Relaxed structures: F-43m ZnS(110) on I-42d CuInS2(110)

2 cells of ZnS(110) on 1 of CuInS2(110), with [1-12] along [1-11]; the film is strained by +3.4% and +2.4% in the plane and −1.9% along its normal. The learned potential PET-MAD placed the film on the substrate, for up to three pairs of terminations. DFT then relaxed up to 6 Å on each side of the interface, with the rest of the substrate held and the rest of the film rigid, and the same atoms of each slab alone.

The interface (12 Cu, 12 In, 44 S and 20 Zn atoms), relaxed in r2SCAN+rVV10:
88
Lattice="6.7768 0 0 -2.3177 6.3681 0 0 0 53.76" pbc="T T F"
S 1.046 3.769 6.745
S 5.702 0.843 6.869
Cu -0.854 2.984 7.545
In 1.35 5.997 7.477
Cu 2.058 3.312 8.727
S 4.342 3.916 8.814
In 0.067 0.03 8.894
S 2.329 0.976 9.034
S 1.138 4.064 10.72
In 5.593 3.179 10.829
Cu 1.089 6.367 10.829
S 5.591 0.704 10.954
S 2.187 0.704 12.666
Cu 0 0 12.778
In 2.23 3.184 12.778
S 4.546 4.072 12.891
S 5.705 0.888 14.609
In 3.388 0 14.722
Cu -1.159 3.184 14.722
S 1.028 3.888 14.835
S 4.416 3.888 16.553
In 0 0 16.666
Cu 2.23 3.184 16.666
S 2.316 0.888 16.778
S 1.157 4.072 18.496
Cu 3.388 0 18.609
In -1.159 3.184 18.609
S 5.575 0.704 18.722
S 2.187 0.704 20.44
Cu 0 0 20.552
In 2.23 3.184 20.552
S 4.546 4.072 20.665
S 5.705 0.888 22.383
In 3.388 0 22.496
Cu -1.159 3.184 22.496
S 1.028 3.888 22.609
S 4.407 3.889 24.319
In 0.003 0.004 24.438
Cu 2.224 3.171 24.436
S 2.322 0.881 24.559
In -1.146 3.165 26.342
S 1.157 4.08 26.259
Cu 3.379 0.011 26.416
S 5.573 0.697 26.492
S 2.207 0.666 28.268
In 2.195 3.109 28.284
Cu 0 0.065 28.361
S 4.497 4.105 28.374
Zn 3.376 0.092 30.185
S 5.585 0.829 30.167
Zn 5.562 3.138 30.258
S 0.987 4.054 30.268
Zn 6.712 0.049 32.031
S 2.167 0.848 32.056
Zn 2.196 3.196 32.111
S 4.393 4.041 32.068
Zn 3.336 0.041 33.919
S 5.555 0.851 33.919
Zn 5.56 3.211 33.926
S 0.999 4.04 33.929
Zn 6.717 0.037 35.781
S 2.162 0.853 35.78
Zn 2.17 3.221 35.781
S 4.392 4.037 35.78
Zn 3.329 0.037 37.643
S 5.551 0.853 37.642
Zn 5.558 3.221 37.643
S 1.003 4.037 37.642
Zn 6.717 0.037 39.505
S 2.162 0.853 39.504
Zn 2.17 3.221 39.505
S 4.392 4.037 39.504
Zn 3.329 0.037 41.367
S 5.551 0.853 41.365
Zn 5.558 3.221 41.367
S 1.003 4.037 41.365
Zn 6.727 0.032 43.201
S 2.177 0.844 43.241
Zn 2.18 3.216 43.201
S 4.407 4.028 43.241
S 5.556 0.851 45.084
S 1.009 4.035 45.084
Zn 3.336 0.034 45.158
Zn 5.566 3.218 45.158
Zn 2.489 2.996 46.492
Zn -2.059 6.18 46.492
S 2.219 0.813 47.029
S 4.448 3.997 47.029

The strained slab of F-43m ZnS(110) alone (20 S and 20 Zn atoms), relaxed in r2SCAN+rVV10:
40
Lattice="6.7768 0 0 -2.3177 6.3681 0 0 0 30.24" pbc="T T F"
S 5.605 0.813 6.665
S 1.057 3.996 6.665
Zn -0.902 2.996 7.202
Zn 1.327 6.18 7.202
Zn 6.722 0.033 8.534
Zn 2.175 3.217 8.534
S 2.165 0.851 8.611
S 4.393 4.035 8.61
Zn 3.337 0.03 10.49
S 5.563 0.843 10.453
Zn 5.566 3.215 10.489
S 1.016 4.028 10.454
Zn 6.714 0.037 12.327
S 2.159 0.853 12.326
Zn 2.167 3.221 12.327
S 4.388 4.037 12.326
Zn 3.325 0.037 14.189
S 5.547 0.853 14.188
Zn 5.555 3.221 14.189
S 1 4.037 14.188
S 2.159 0.853 16.05
S 4.388 4.037 16.05
Zn 6.714 0.037 16.051
Zn 2.167 3.221 16.051
Zn 3.325 0.037 17.913
S 5.547 0.853 17.912
Zn 5.555 3.221 17.913
S 1 4.037 17.912
Zn 6.724 0.032 19.747
Zn 2.177 3.216 19.747
S 2.174 0.845 19.787
S 4.403 4.029 19.787
S 5.552 0.852 21.63
S 1.005 4.035 21.63
Zn 3.333 0.034 21.705
Zn 5.562 3.218 21.705
Zn 2.485 2.996 23.038
Zn -2.062 6.18 23.038
S 2.215 0.813 23.575
S 4.445 3.997 23.575
